Relaxed structures: Im-3m W(110) on Fd-3m La2Zr2O7(110)

12 cells of W(110) on 1 of La2Zr2O7(110), with [1-12] along [1-10]; the film is strained by −1.5% and −1.5% in the plane and +1.2% along its normal. The learned potential PET-MAD placed the film on the substrate, for up to three pairs of terminations. DFT then relaxed up to 6 Å on each side of the interface, with the rest of the substrate held and the rest of the film rigid, and the same atoms of each slab alone.

The interface (La20O70W72Zr20), relaxed in r2SCAN+rVV10:
182
Lattice="7.6252 0 0 0 10.7837 0 0 0 46.08" pbc="T T F"
O 1.7 8.136 6.644
O 5.925 8.134 6.65
La 3.809 9.623 6.873
Zr 0 9.255 6.97
O 1.493 0.008 7.197
O 6.132 0.007 7.196
O 3.814 0.68 8.518
La 5.697 6.744 8.645
O 0 2.134 8.739
O 3.813 5.228 8.728
La 1.927 6.744 8.65
O 3.81 8.34 8.684
Zr 1.81 1.202 8.813
Zr 5.815 1.199 8.813
O 0 5.549 8.797
O 0.003 8.571 8.803
O 2.254 2.711 10.19
O 5.368 2.712 10.186
O 1.597 10.747 10.336
O 6.027 10.748 10.337
Zr 3.811 4.118 10.496
La 7.624 4.053 10.491
La 3.812 9.314 10.726
Zr 0 9.361 10.716
O 2.242 5.39 11
O 5.381 5.387 11.005
O 1.597 8.108 10.978
O 6.028 8.105 10.973
O 3.813 0 12.535
La 1.906 1.348 12.535
La 5.719 1.348 12.535
O 0 2.696 12.535
O 3.813 3.158 12.535
O 0 5.854 12.535
Zr 1.906 6.74 12.535
Zr 5.719 6.74 12.535
O 3.813 7.626 12.535
O 0 10.322 12.535
O 2.233 5.392 14.115
O 5.392 5.392 14.115
O 1.579 8.088 14.115
O 6.046 8.088 14.115
La 0 4.044 14.442
Zr 3.813 4.044 14.442
Zr 0 9.436 14.442
La 3.813 9.436 14.442
O 1.579 0 14.768
O 6.046 0 14.768
O 2.233 2.696 14.768
O 5.392 2.696 14.768
O 3.813 0.462 16.348
Zr 1.906 1.348 16.348
Zr 5.719 1.348 16.348
O 0 2.234 16.348
O 3.813 4.93 16.348
O 0 5.392 16.348
La 1.906 6.74 16.348
La 5.719 6.74 16.348
O 3.813 8.088 16.348
O 0 8.55 16.348
O 1.579 0 17.928
O 6.046 0 17.928
O 2.233 2.696 17.928
O 5.392 2.696 17.928
La 0 4.044 18.254
Zr 3.813 4.044 18.254
Zr 0 9.436 18.254
La 3.813 9.436 18.254
O 2.233 5.392 18.581
O 5.392 5.392 18.581
O 1.579 8.088 18.581
O 6.046 8.088 18.581
O 3.813 0 20.161
La 1.906 1.348 20.161
La 5.719 1.348 20.161
O 0 2.696 20.161
O 3.813 3.158 20.161
O 0 5.854 20.161
Zr 1.906 6.74 20.161
Zr 5.719 6.74 20.161
O 3.813 7.626 20.161
O 0 10.322 20.161
O 6.064 8.245 21.532
O 2.234 5.415 21.728
O 5.358 5.418 21.711
O 1.604 8.1 21.754
La 3.866 9.23 21.967
La 7.594 4.12 22.125
Zr 0.018 9.391 22.05
Zr 3.818 4.127 22.168
O 1.679 0.025 22.325
O 2.207 2.741 22.372
O 5.445 2.755 22.491
O 6.054 0.012 22.592
Zr 1.875 1.339 23.815
O 7.554 5.503 23.902
O 7.478 8.511 23.897
Zr 5.854 1.42 23.968
O 3.769 5.085 23.981
La 1.892 6.644 23.963
O 3.84 8.125 24.004
O 0.07 2.22 24.064
O 3.852 1.083 24.334
La 5.627 6.509 24.476
O 1.604 10.515 25.094
La 3.88 9.817 25.649
Zr 7.624 9.452 25.695
O 6.134 0.217 25.808
O 1.147 7.659 26.097
O 5.881 8.317 26.14
W 6.136 0.398 28.048
W 1.114 7.564 27.985
W 6.054 8.387 28.137
W 1.057 2.174 28.31
W 6.159 3.057 28.332
W 3.602 3.956 28.282
W 1.05 4.84 28.334
W 3.584 1.271 28.386
W 6.141 5.723 28.387
W 3.602 6.634 28.377
W 1.08 10.309 28.397
W 3.565 9.32 28.503
W 7.405 1.266 30.527
W 4.881 2.149 30.51
W 2.327 3.072 30.534
W 7.417 3.951 30.53
W 4.863 4.847 30.536
W 2.313 5.772 30.513
W 7.41 6.666 30.521
W 7.401 9.341 30.47
W 4.902 10.242 30.54
W 2.32 0.389 30.568
W 4.872 7.538 30.56
W 2.312 8.45 30.581
W 6.141 0.363 32.786
W 3.599 1.266 32.801
W 1.053 2.166 32.81
W 6.14 3.063 32.803
W 3.6 3.961 32.795
W 1.056 4.859 32.8
W 6.147 5.755 32.803
W 3.601 6.654 32.804
W 1.051 7.558 32.8
W 6.142 8.449 32.799
W 3.599 9.354 32.806
W 1.048 10.254 32.802
W 2.329 0.367 35.062
W 7.412 1.266 35.062
W 4.871 2.164 35.062
W 2.329 3.063 35.062
W 7.412 3.962 35.062
W 4.871 4.86 35.062
W 2.329 5.759 35.062
W 7.412 6.658 35.062
W 4.871 7.556 35.062
W 2.329 8.455 35.062
W 7.412 9.354 35.062
W 4.871 10.252 35.062
W 6.145 0.368 37.312
W 3.604 1.267 37.312
W 1.062 2.166 37.312
W 6.145 3.064 37.312
W 3.604 3.963 37.312
W 1.062 4.862 37.312
W 6.145 5.76 37.312
W 3.604 6.659 37.312
W 1.062 7.558 37.312
W 6.145 8.456 37.312
W 3.604 9.355 37.312
W 1.062 10.254 37.312
W 2.335 0.368 39.492
W 7.419 1.267 39.492
W 4.877 2.166 39.492
W 2.335 3.064 39.492
W 7.419 3.963 39.492
W 4.877 4.862 39.492
W 2.335 5.76 39.492
W 7.419 6.659 39.492
W 4.877 7.558 39.492
W 2.335 8.456 39.492
W 7.419 9.355 39.492
W 4.877 10.254 39.492

The strained slab of Im-3m W(110) alone (W72), relaxed in r2SCAN+rVV10:
72
Lattice="7.6252 0 0 0 10.7837 0 0 0 25.6" pbc="T T F"
W 6.162 0.393 7.2
W 3.62 1.292 7.2
W 1.078 2.191 7.2
W 6.162 3.089 7.2
W 3.62 3.988 7.2
W 1.078 4.887 7.2
W 6.162 5.785 7.2
W 3.62 6.684 7.2
W 1.078 7.583 7.2
W 6.162 8.481 7.2
W 3.62 9.38 7.2
W 1.078 10.278 7.2
W 2.349 0.393 9.398
W 7.433 1.292 9.398
W 4.891 2.191 9.398
W 2.349 3.089 9.398
W 7.433 3.988 9.398
W 4.891 4.887 9.398
W 2.349 5.785 9.398
W 7.433 6.684 9.398
W 4.891 7.582 9.398
W 2.349 8.481 9.398
W 7.433 9.38 9.398
W 4.891 10.278 9.398
W 6.161 0.393 11.67
W 3.62 1.292 11.67
W 1.078 2.19 11.67
W 6.161 3.089 11.67
W 3.62 3.988 11.67
W 1.078 4.886 11.67
W 6.161 5.785 11.67
W 3.62 6.684 11.67
W 1.078 7.582 11.67
W 6.161 8.481 11.67
W 3.62 9.38 11.67
W 1.078 10.278 11.67
W 2.349 0.393 13.932
W 7.432 1.292 13.932
W 4.891 2.191 13.932
W 2.349 3.089 13.932
W 7.432 3.988 13.932
W 4.891 4.887 13.932
W 2.349 5.785 13.932
W 7.432 6.684 13.932
W 4.891 7.583 13.932
W 2.349 8.481 13.932
W 7.432 9.38 13.932
W 4.891 10.278 13.932
W 6.165 0.395 16.182
W 3.624 1.293 16.182
W 1.082 2.192 16.182
W 6.165 3.091 16.182
W 3.624 3.989 16.182
W 1.082 4.888 16.182
W 6.165 5.787 16.182
W 3.624 6.685 16.182
W 1.082 7.584 16.182
W 6.165 8.482 16.182
W 3.624 9.381 16.182
W 1.082 10.28 16.182
W 2.355 0.395 18.363
W 7.439 1.293 18.363
W 4.897 2.192 18.363
W 2.355 3.091 18.363
W 7.439 3.989 18.363
W 4.897 4.888 18.363
W 2.355 5.787 18.363
W 7.439 6.685 18.363
W 4.897 7.584 18.363
W 2.355 8.482 18.363
W 7.439 9.381 18.363
W 4.897 10.28 18.363
